Relaxed surfaces of LaIr4B4 (P42/n)

Miller indices refer to the conventional cell with roughly a = 7.7 Å, c = 4.0 Å. A slab's termination, or an adsorbate's site, needn't be the most stable one. Unless it was free, the lattice is the bulk crystal's, which may come from another functional.

A (001) slab with S added as an adsorbate (16 B, 16 Ir, 4 La and 1 S atoms), relaxed in r2SCAN with the first 18 atoms held:
37
Lattice="7.7166 0 0 0 7.7166 0 0 0 22.4214" pbc="T T F"
La 1.929 1.929 6.782
B 3.928 4.657 6.786
Ir 0.583 4.982 6.804
Ir 3.275 6.593 6.804
B 7.647 6.918 6.786
B 4.608 0.417 7.303
B 6.966 3.441 7.303
Ir 6.682 0.827 7.467
Ir 4.893 3.032 7.467
B 0.636 3.984 8.549
B 3.222 7.591 8.549
Ir 2.694 4.451 8.577
Ir 1.164 7.124 8.577
La 5.787 5.787 8.786
B 7.46 0.706 9.409
Ir 4.622 1.095 9.448
Ir 6.953 2.763 9.448
B 4.115 3.152 9.409
Ir 0.752 4.968 10.448
B 3.597 4.556 10.513
Ir 3.112 6.623 10.47
B 0.268 7.032 10.51
La 1.862 1.94 11.187
B 4.496 0.111 11.382
Ir 6.549 0.602 11.356
Ir 5.011 3.234 11.358
B 7.06 3.77 11.355
Ir 2.808 4.684 12.436
Ir 1.045 6.873 12.426
B 0.72 4.306 12.565
B 3.105 7.376 12.58
Ir 4.5 1.177 13.142
B 3.715 3.048 13.137
Ir 7.083 2.861 13.171
La 5.784 5.775 13.199
B 7.591 0.55 13.3
S 6.424 1.034 14.656

A (001) slab with S added as an adsorbate (16 B, 16 Ir, 4 La and 1 S atoms), relaxed in r2SCAN with the first 18 atoms held:
37
Lattice="7.7166 0 0 0 7.7166 0 0 0 22.4214" pbc="T T F"
La 1.929 1.929 6.782
B 3.928 4.657 6.786
Ir 0.583 4.982 6.804
Ir 3.275 6.593 6.804
B 7.647 6.918 6.786
B 4.608 0.417 7.303
B 6.966 3.441 7.303
Ir 6.682 0.827 7.467
Ir 4.893 3.032 7.467
B 0.636 3.984 8.549
B 3.222 7.591 8.549
Ir 2.694 4.451 8.577
Ir 1.164 7.124 8.577
La 5.787 5.787 8.786
B 7.46 0.706 9.409
Ir 4.622 1.095 9.448
Ir 6.953 2.763 9.448
B 4.115 3.152 9.409
Ir 3.099 6.602 10.449
B 3.59 4.528 10.529
Ir 0.795 4.919 10.504
B 0.256 6.987 10.498
La 2.003 1.891 11.183
Ir 6.574 0.592 11.314
B 4.532 0.066 11.352
Ir 5.002 3.25 11.368
B 7.09 3.711 11.371
Ir 1.014 6.907 12.438
Ir 2.799 4.822 12.473
B 0.76 4.215 12.598
B 3.124 7.117 12.63
B 0.09 0.827 13.129
Ir 7.003 2.712 13.13
Ir 4.569 0.836 13.195
La 5.823 5.831 13.336
B 4.843 2.964 13.486
S 3.736 3.976 14.502

A (001) slab (16 B, 16 Ir and 4 La atoms), relaxed in r2SCAN with the first 18 atoms held:
36
Lattice="7.7166 0 0 0 7.7166 0 0 0 22.4214" pbc="T T F"
La 1.929 1.929 6.782
B 3.928 4.657 6.786
Ir 0.583 4.982 6.804
Ir 3.275 6.593 6.804
B 7.647 6.918 6.786
B 4.608 0.417 7.303
B 6.966 3.441 7.303
Ir 6.682 0.827 7.467
Ir 4.893 3.032 7.467
B 0.636 3.984 8.549
B 3.222 7.591 8.549
Ir 2.694 4.451 8.577
Ir 1.164 7.124 8.577
La 5.787 5.787 8.786
B 7.46 0.706 9.409
Ir 4.622 1.095 9.448
Ir 6.953 2.763 9.448
B 4.115 3.152 9.409
B 3.603 4.565 10.513
Ir 0.763 4.955 10.47
Ir 3.097 6.621 10.476
B 0.258 7.012 10.511
La 1.924 1.931 11.136
Ir 6.554 0.592 11.344
Ir 5.025 3.267 11.346
B 4.495 0.126 11.371
B 7.08 3.736 11.373
Ir 2.819 4.677 12.454
Ir 1.032 6.885 12.454
B 0.74 4.291 12.616
B 3.099 7.315 12.623
B 0.06 0.788 13.14
Ir 4.446 1.123 13.115
Ir 7.141 2.733 13.117
B 3.777 3.052 13.134
La 5.778 5.785 13.14

A (001) slab (16 B, 16 Ir and 4 La atoms), relaxed in HSE06+D4 with the first 18 atoms held:
36
Lattice="7.7166 0 0 0 7.7166 0 0 0 22.4214" pbc="T T F"
La 1.929 1.929 6.782
B 3.928 4.657 6.786
Ir 0.583 4.982 6.804
Ir 3.275 6.593 6.804
B 7.647 6.918 6.786
B 4.608 0.417 7.303
B 6.966 3.441 7.303
Ir 6.682 0.827 7.467
Ir 4.893 3.032 7.467
B 0.636 3.984 8.549
B 3.222 7.591 8.549
Ir 2.694 4.451 8.577
Ir 1.164 7.124 8.577
La 5.787 5.787 8.786
B 7.46 0.706 9.409
Ir 4.622 1.095 9.448
Ir 6.953 2.763 9.448
B 4.115 3.152 9.409
Ir 0.765 4.957 10.44
Ir 3.093 6.617 10.44
B 3.61 4.569 10.485
B 0.248 7.006 10.485
La 1.929 1.929 11.044
B 4.492 0.124 11.328
Ir 6.547 0.597 11.31
Ir 5.028 3.261 11.31
B 7.083 3.734 11.328
Ir 2.817 4.681 12.394
Ir 1.042 6.893 12.394
B 0.757 4.263 12.554
B 3.101 7.312 12.554
Ir 4.425 1.132 13.049
Ir 7.15 2.727 13.049
La 5.787 5.787 13.015
B 0.11 0.81 13.061
B 3.749 3.048 13.061

A (001) slab with S added as an adsorbate (16 B, 16 Ir, 4 La and 1 S atoms), relaxed in HSE06+D4 with the first 18 atoms held:
37
Lattice="7.7166 0 0 0 7.7166 0 0 0 22.4214" pbc="T T F"
La 1.929 1.929 6.782
B 3.928 4.657 6.786
Ir 0.583 4.982 6.804
Ir 3.275 6.593 6.804
B 7.647 6.918 6.786
B 4.608 0.417 7.303
B 6.966 3.441 7.303
Ir 6.682 0.827 7.467
Ir 4.893 3.032 7.467
B 0.636 3.984 8.549
B 3.222 7.591 8.549
Ir 2.694 4.451 8.577
Ir 1.164 7.124 8.577
La 5.787 5.787 8.786
B 7.46 0.706 9.409
Ir 4.622 1.095 9.448
Ir 6.953 2.763 9.448
B 4.115 3.152 9.409
Ir 0.755 4.968 10.419
Ir 3.113 6.62 10.439
B 3.597 4.559 10.488
B 0.262 7.021 10.482
La 1.853 1.94 11.125
B 4.496 0.111 11.339
Ir 6.548 0.598 11.312
Ir 5.014 3.236 11.32
B 7.057 3.775 11.313
Ir 2.801 4.679 12.382
Ir 1.055 6.873 12.368
B 0.722 4.288 12.507
B 3.1 7.397 12.512
Ir 4.506 1.187 13.076
Ir 7.072 2.855 13.109
B 3.695 3.042 13.07
La 5.802 5.791 13.077
B 7.601 0.539 13.23
S 6.427 1.038 14.561
